Relaxed surfaces of Pd3Au7 (C2/m)

Miller indices refer to the conventional cell with roughly a = 9.9 Å, b = 5.7 Å, c = 12.2 Å, beta = 105.8°. A slab's termination, or an adsorbate's site, needn't be the most stable one. Unless it was free, the lattice is the bulk crystal's, which may come from another functional.

A (001) slab (14 Au and 6 Pd atoms), relaxed in r2SCAN:
20
Lattice="5.7184 0 0 -2.7985 4.9869 0 0 0 23.6338" pbc="T T F"
Au 1.53 0.79 7.117
Au 4.378 0.785 7.128
Au 2.98 3.266 7.117
Pd 0.123 3.276 7.183
Au 0.091 1.633 9.511
Pd 2.939 1.627 9.486
Au -1.327 4.125 9.485
Au 1.54 4.109 9.511
Pd 0 0 11.817
Au 2.859 0 11.817
Au -1.399 2.493 11.817
Pd 1.46 2.493 11.817
Au 1.38 0.878 14.123
Au 4.247 0.861 14.149
Pd -0.019 3.36 14.148
Au 2.829 3.354 14.123
Au -0.06 1.72 16.517
Pd 2.797 1.711 16.45
Au -1.458 4.202 16.505
Au 1.39 4.197 16.517

A (001) slab with O added as an adsorbate (42 Au, 1 O and 18 Pd atoms), relaxed in r2SCAN with the first 36 atoms held:
61
Lattice="-8.5169 4.9869 0 -0.1214 -9.9737 0 0 0 23.6338" pbc="T T F"
Au -2.86 -6.707 5.867
Au -7.109 -4.197 5.867
Au -4.261 -4.202 5.878
Au -1.39 -4.197 5.867
Pd -8.515 -1.711 5.933
Au -5.659 -1.72 5.867
Pd -2.797 -1.711 5.933
Au -7.059 0.785 5.878
Au -4.189 0.79 5.867
Au -1.341 0.785 5.878
Au -8.457 3.266 5.867
Pd -5.595 3.276 5.933
Au -1.449 -5.848 8.235
Pd -5.699 -3.36 8.236
Au -4.247 -0.861 8.235
Pd -8.498 1.627 8.236
Pd -2.779 1.627 8.236
Au -7.046 4.125 8.235
Au -4.3 -5.865 8.261
Au -8.548 -3.354 8.261
Au -2.829 -3.354 8.261
Au -7.098 -0.878 8.261
Au -1.38 -0.878 8.261
Au -5.628 1.633 8.261
Au -1.521 -7.48 10.567
Au -5.779 -4.987 10.567
Pd -2.92 -4.987 10.567
Au -0.061 -4.987 10.567
Pd -7.178 -2.493 10.567
Au -4.319 -2.493 10.567
Pd -1.46 -2.493 10.567
Pd -5.718 0 10.567
Au -2.859 0 10.567
Pd 0 0 10.567
Au -7.118 2.493 10.567
Pd -4.258 2.493 10.567
Au -1.594 -9.103 12.919
Pd -5.864 -6.599 12.885
Au -3.013 -6.619 12.863
Pd -0.144 -6.612 12.918
Au -7.268 -4.094 12.883
Au -4.402 -4.119 12.912
Au -1.542 -4.107 12.863
Au -5.826 -1.632 12.883
Pd -2.955 -1.63 12.885
Au -0.101 -1.62 12.859
Au -7.198 0.858 12.919
Au -4.356 0.881 12.859
Au -1.616 -5.75 15.23
Pd -5.807 -3.297 15.244
Pd -0.16 -3.22 15.184
Au -4.386 -0.768 15.229
Pd -2.989 1.715 15.184
Au -7.195 4.201 15.229
Au -0.361 -8.336 15.343
Au -4.453 -5.775 15.263
Au -2.983 -3.264 15.263
Au -1.59 -0.813 15.265
Au -7.264 -0.593 15.343
Au -5.788 1.784 15.265
O -7.26 -2.446 16.357

A (001) slab with O added as an adsorbate (42 Au, 1 O and 18 Pd atoms), relaxed in r2SCAN with the first 36 atoms held:
61
Lattice="-8.5169 4.9869 0 -0.1214 -9.9737 0 0 0 23.6338" pbc="T T F"
Au -2.86 -6.707 5.867
Au -7.109 -4.197 5.867
Au -4.261 -4.202 5.878
Au -1.39 -4.197 5.867
Pd -8.515 -1.711 5.933
Au -5.659 -1.72 5.867
Pd -2.797 -1.711 5.933
Au -7.059 0.785 5.878
Au -4.189 0.79 5.867
Au -1.341 0.785 5.878
Au -8.457 3.266 5.867
Pd -5.595 3.276 5.933
Au -1.449 -5.848 8.235
Pd -5.699 -3.36 8.236
Au -4.247 -0.861 8.235
Pd -8.498 1.627 8.236
Pd -2.779 1.627 8.236
Au -7.046 4.125 8.235
Au -4.3 -5.865 8.261
Au -8.548 -3.354 8.261
Au -2.829 -3.354 8.261
Au -7.098 -0.878 8.261
Au -1.38 -0.878 8.261
Au -5.628 1.633 8.261
Au -1.521 -7.48 10.567
Au -5.779 -4.987 10.567
Pd -2.92 -4.987 10.567
Au -0.061 -4.987 10.567
Pd -7.178 -2.493 10.567
Au -4.319 -2.493 10.567
Pd -1.46 -2.493 10.567
Pd -5.718 0 10.567
Au -2.859 0 10.567
Pd 0 0 10.567
Au -7.118 2.493 10.567
Pd -4.258 2.493 10.567
Au -3.005 -6.635 12.876
Pd -0.135 -6.634 12.921
Au -7.277 -4.106 12.888
Au -4.39 -4.133 12.879
Au -1.537 -4.118 12.853
Au -5.799 -1.631 12.853
Pd -2.92 -1.622 12.921
Au -0.102 -1.618 12.888
Au -7.183 0.864 12.879
Au -4.323 0.881 12.876
Au -1.462 0.856 12.938
Pd -5.739 3.36 12.887
Au -4.462 -5.771 15.247
Au -1.567 -5.752 15.244
Pd -5.801 -3.26 15.17
Pd -0.117 -3.319 15.17
Au -4.389 -0.805 15.244
Au -5.789 1.729 15.247
Au -7.164 4.195 15.239
Au -2.993 -3.328 15.255
Au -7.201 -0.748 15.255
Pd -2.957 1.731 15.269
Au -8.531 -3.154 15.432
Au -1.546 -0.991 15.432
O -1.531 0.896 16.392

A (001) slab with O2H added as an adsorbate (42 Au, 1 H, 2 O and 18 Pd atoms), relaxed in r2SCAN with the first 36 atoms held:
63
Lattice="-8.5169 4.9869 0 -0.1214 -9.9737 0 0 0 23.6338" pbc="T T F"
Au -2.86 -6.707 5.867
Au -7.109 -4.197 5.867
Au -4.261 -4.202 5.878
Au -1.39 -4.197 5.867
Pd -8.515 -1.711 5.933
Au -5.659 -1.72 5.867
Pd -2.797 -1.711 5.933
Au -7.059 0.785 5.878
Au -4.189 0.79 5.867
Au -1.341 0.785 5.878
Au -8.457 3.266 5.867
Pd -5.595 3.276 5.933
Au -1.449 -5.848 8.235
Pd -5.699 -3.36 8.236
Au -4.247 -0.861 8.235
Pd -8.498 1.627 8.236
Pd -2.779 1.627 8.236
Au -7.046 4.125 8.235
Au -4.3 -5.865 8.261
Au -8.548 -3.354 8.261
Au -2.829 -3.354 8.261
Au -7.098 -0.878 8.261
Au -1.38 -0.878 8.261
Au -5.628 1.633 8.261
Au -1.521 -7.48 10.567
Au -5.779 -4.987 10.567
Pd -2.92 -4.987 10.567
Au -0.061 -4.987 10.567
Pd -7.178 -2.493 10.567
Au -4.319 -2.493 10.567
Pd -1.46 -2.493 10.567
Pd -5.718 0 10.567
Au -2.859 0 10.567
Pd 0 0 10.567
Au -7.118 2.493 10.567
Pd -4.258 2.493 10.567
Au -3.019 -6.635 12.891
Pd -0.151 -6.614 12.897
Au -7.27 -4.11 12.869
Au -4.394 -4.125 12.891
Au -1.551 -4.106 12.865
Au -5.817 -1.627 12.867
Pd -2.948 -1.621 12.895
Au -0.098 -1.625 12.868
Au -7.195 0.86 12.891
Au -4.336 0.886 12.886
Au -1.488 0.869 12.909
Pd -5.743 3.36 12.899
Au -1.578 -5.75 15.241
Pd -5.859 -3.268 15.191
Pd -0.136 -3.269 15.192
Au -0.184 -8.247 15.264
Au -4.476 -5.75 15.258
Au -2.995 -3.264 15.268
Au -7.261 -0.784 15.273
Au -4.401 -0.799 15.254
Au -1.538 -0.802 15.262
Au -5.813 1.722 15.263
Pd -2.95 1.699 15.317
Au -7.192 4.206 15.259
O -2.889 1.599 17.3
O -3.398 -7.145 17.871
H -4.343 -7.287 18.048
